Relaxed surfaces of SiAs7Nd8O32 (I222)

Miller indices refer to the conventional cell with roughly a = 10.3 Å, b = 20.6 Å, c = 6.5 Å. A slab's termination, or an adsorbate's site, needn't be the most stable one. Unless it was free, the lattice is the bulk crystal's, which may come from another functional.

A (120) slab with H added as an adsorbate (14 As, 1 H, 16 Nd, 64 O and 2 Si atoms, net moment 1 μB), relaxed in r2SCAN with the first 40 atoms held:
97
Lattice="6.4433 0 0 0 29.1463 0 0 0 21.7815" pbc="T T F"
O 0.459 18.237 6.356
O 0.465 10.899 6.521
O 1.149 14.545 6.476
O 1.149 21.93 6.513
O 0.448 3.59 6.598
O 1.151 7.237 6.573
O 0.447 25.564 6.565
O 0.973 0.007 6.757
O 2.741 16.95 7.542
As 1.615 18.233 7.544
O 5.313 15.85 7.629
O 2.743 19.515 7.552
O 5.318 8.537 7.737
O 2.741 9.633 7.719
As 1.61 10.914 7.721
O 2.74 12.196 7.691
O 5.31 13.289 7.673
As 6.442 14.568 7.671
Nd 4.883 18.231 7.715
O 5.315 20.612 7.655
As -0.001 21.894 7.709
O 5.312 23.173 7.725
O 2.742 24.272 7.722
O 2.707 26.839 7.733
O 2.707 2.306 7.756
As 1.596 3.61 7.795
O 2.743 4.873 7.763
O 5.319 5.975 7.778
As 0.005 7.256 7.773
Nd 4.889 10.915 7.849
Nd 3.164 14.576 7.81
Nd 3.167 21.885 7.843
As 1.595 25.535 7.762
Nd 4.886 3.588 7.944
Nd 3.17 7.258 7.9
Nd 4.885 25.557 7.91
O 5.374 1.265 8.01
O 5.376 27.88 7.995
Nd 3.212 -0.002 8.11
Si 6.384 0 8.104
O 0.598 18.219 8.932
O 0.592 10.929 9.113
O 1.01 14.604 9.068
O 1.014 21.874 9.103
O 0.605 3.64 9.201
O 1.026 7.275 9.164
O 0.605 25.488 9.169
O 1.06 29.139 9.296
O 4.278 18.191 10.001
O 4.251 10.946 10.119
O 3.83 14.592 10.081
O 3.831 21.918 10.121
O 4.233 3.623 10.212
O 3.816 7.291 10.17
O 4.24 25.511 10.184
O 3.829 29.139 10.34
Nd 0.001 18.216 11.153
Si 3.154 18.252 11.19
O 2.109 19.502 11.221
Nd 1.675 14.656 11.339
O 2.149 16.981 11.323
Nd 1.67 7.315 11.434
Nd 6.396 10.975 11.383
Nd 1.664 21.805 11.357
Nd 6.394 25.484 11.442
Nd 6.388 3.652 11.472
O 2.101 9.69 11.549
As 3.23 10.974 11.51
O 2.102 12.254 11.503
O 5.972 13.351 11.512
As 4.826 14.615 11.486
O 5.939 15.914 11.531
O 5.971 20.548 11.497
As 4.834 21.822 11.511
As 3.222 3.656 11.611
O 2.091 4.934 11.609
O 5.964 6.028 11.593
As 4.835 7.311 11.563
O 5.965 8.591 11.564
O 5.949 23.105 11.607
O 2.108 24.187 11.591
As 3.229 25.475 11.582
O 2.096 26.753 11.625
Nd 1.664 29.141 11.565
O 5.966 1.271 11.741
O 2.095 2.373 11.653
O 5.969 27.852 11.729
As 4.84 29.134 11.737
O 4.194 18.404 12.516
O 4.376 10.992 12.711
O 3.68 14.626 12.685
O 3.701 21.643 12.718
O 4.373 3.677 12.806
O 3.69 7.324 12.763
O 4.379 25.452 12.778
O 3.685 29.126 12.925
H 4.064 19.237 12.987

A (120) slab with H added as an adsorbate (14 As, 1 H, 16 Nd, 64 O and 2 Si atoms, net moment 1 μB), relaxed in r2SCAN with the first 40 atoms held:
97
Lattice="6.4433 0 0 0 29.1463 0 0 0 21.7815" pbc="T T F"
O 0.459 18.237 6.356
O 0.465 10.899 6.521
O 1.149 14.545 6.476
O 1.149 21.93 6.513
O 0.448 3.59 6.598
O 1.151 7.237 6.573
O 0.447 25.564 6.565
O 0.973 0.007 6.757
O 2.741 16.95 7.542
As 1.615 18.233 7.544
O 5.313 15.85 7.629
O 2.743 19.515 7.552
O 5.318 8.537 7.737
O 2.741 9.633 7.719
As 1.61 10.914 7.721
O 2.74 12.196 7.691
O 5.31 13.289 7.673
As 6.442 14.568 7.671
Nd 4.883 18.231 7.715
O 5.315 20.612 7.655
As -0.001 21.894 7.709
O 5.312 23.173 7.725
O 2.742 24.272 7.722
O 2.707 26.839 7.733
O 2.707 2.306 7.756
As 1.596 3.61 7.795
O 2.743 4.873 7.763
O 5.319 5.975 7.778
As 0.005 7.256 7.773
Nd 4.889 10.915 7.849
Nd 3.164 14.576 7.81
Nd 3.167 21.885 7.843
As 1.595 25.535 7.762
Nd 4.886 3.588 7.944
Nd 3.17 7.258 7.9
Nd 4.885 25.557 7.91
O 5.374 1.265 8.01
O 5.376 27.88 7.995
Nd 3.212 -0.002 8.11
Si 6.384 0 8.104
O 0.598 18.228 8.934
O 0.592 10.93 9.113
O 1.01 14.601 9.068
O 1.014 21.863 9.103
O 0.605 3.64 9.201
O 1.026 7.275 9.164
O 0.605 25.489 9.168
O 1.06 29.139 9.296
O 4.276 18.19 10.001
O 4.25 10.943 10.119
O 3.829 14.583 10.08
O 3.829 21.895 10.121
O 4.231 3.62 10.212
O 3.814 7.287 10.17
O 4.237 25.511 10.182
O 3.828 29.135 10.34
Nd 0.002 18.212 11.156
Si 3.156 18.239 11.192
Nd 1.672 14.649 11.338
O 2.144 16.972 11.307
O 2.118 19.493 11.257
Nd 1.669 7.309 11.434
Nd 6.395 10.968 11.383
Nd 1.663 21.799 11.36
Nd 6.392 25.481 11.441
Nd 6.387 3.647 11.472
O 2.099 9.684 11.547
As 3.228 10.968 11.511
O 2.1 12.247 11.506
O 5.969 13.345 11.515
As 4.825 14.61 11.485
O 5.939 15.908 11.525
O 5.965 20.541 11.516
As 4.83 21.818 11.514
As 3.221 3.651 11.61
O 2.09 4.93 11.61
O 5.963 6.023 11.593
As 4.833 7.306 11.563
O 5.964 8.586 11.564
O 5.95 23.1 11.591
O 2.103 24.185 11.58
As 3.226 25.471 11.579
O 2.095 26.75 11.627
Nd 1.663 29.136 11.565
O 5.964 1.268 11.741
O 2.093 2.369 11.652
O 5.967 27.848 11.73
As 4.838 29.131 11.737
O 4.206 18.354 12.517
O 4.374 10.982 12.711
O 3.678 14.625 12.684
O 3.692 21.677 12.722
O 4.372 3.672 12.805
O 3.688 7.318 12.763
O 4.376 25.443 12.775
O 3.682 29.124 12.925
H 4.035 19.146 13.042

A (120) slab (14 As, 16 Nd, 64 O and 2 Si atoms, net moment 2 μB), relaxed in r2SCAN with the first 40 atoms held:
96
Lattice="6.4433 0 0 0 29.1463 0 0 0 21.7815" pbc="T T F"
O 0.459 18.237 6.356
O 0.465 10.899 6.521
O 1.149 14.545 6.476
O 1.149 21.93 6.513
O 0.448 3.59 6.598
O 1.151 7.237 6.573
O 0.447 25.564 6.565
O 0.973 0.007 6.757
O 2.741 16.95 7.542
As 1.615 18.233 7.544
O 5.313 15.85 7.629
O 2.743 19.515 7.552
O 5.318 8.537 7.737
O 2.741 9.633 7.719
As 1.61 10.914 7.721
O 2.74 12.196 7.691
O 5.31 13.289 7.673
As 6.442 14.568 7.671
Nd 4.883 18.231 7.715
O 5.315 20.612 7.655
As -0.001 21.894 7.709
O 5.312 23.173 7.725
O 2.742 24.272 7.722
O 2.707 26.839 7.733
O 2.707 2.306 7.756
As 1.596 3.61 7.795
O 2.743 4.873 7.763
O 5.319 5.975 7.778
As 0.005 7.256 7.773
Nd 4.889 10.915 7.849
Nd 3.164 14.576 7.81
Nd 3.167 21.885 7.843
As 1.595 25.535 7.762
Nd 4.886 3.588 7.944
Nd 3.17 7.258 7.9
Nd 4.885 25.557 7.91
O 5.374 1.265 8.01
O 5.376 27.88 7.995
Nd 3.212 -0.002 8.11
Si 6.384 0 8.104
O 0.604 18.227 8.942
O 0.592 10.931 9.113
O 1.009 14.599 9.07
O 1.013 21.85 9.104
O 0.604 3.642 9.201
O 1.026 7.277 9.164
O 0.603 25.493 9.167
O 1.06 29.14 9.296
O 4.279 18.225 9.985
O 4.248 10.938 10.119
O 3.827 14.576 10.081
O 3.823 21.868 10.115
O 4.231 3.618 10.211
O 3.813 7.284 10.17
O 4.235 25.512 10.178
O 3.827 29.134 10.339
Si 3.161 18.218 11.18
Nd 6.43 18.218 11.173
Nd 1.665 14.628 11.338
O 2.152 16.952 11.276
O 2.15 19.482 11.285
Nd 1.668 7.3 11.434
Nd 6.392 10.957 11.383
Nd 1.663 21.803 11.372
Nd 6.389 25.476 11.438
Nd 6.386 3.64 11.472
O 2.097 9.678 11.546
As 3.226 10.96 11.51
O 2.097 12.24 11.505
O 5.965 13.343 11.517
As 4.818 14.605 11.487
O 5.93 15.908 11.529
O 5.928 20.523 11.548
As 4.817 21.828 11.518
As 3.221 3.647 11.61
O 2.089 4.927 11.609
O 5.962 6.02 11.591
As 4.832 7.301 11.562
O 5.963 8.582 11.564
O 5.963 23.09 11.557
O 2.091 24.188 11.558
As 3.222 25.467 11.574
O 2.095 26.749 11.628
Nd 1.662 29.13 11.565
O 5.964 1.266 11.739
O 2.092 2.366 11.651
O 5.965 27.846 11.729
As 4.837 29.129 11.736
O 4.194 18.211 12.524
O 4.372 10.979 12.71
O 3.67 14.622 12.684
O 3.67 21.8 12.716
O 4.371 3.67 12.804
O 3.687 7.316 12.763
O 4.373 25.43 12.769
O 3.682 29.124 12.925
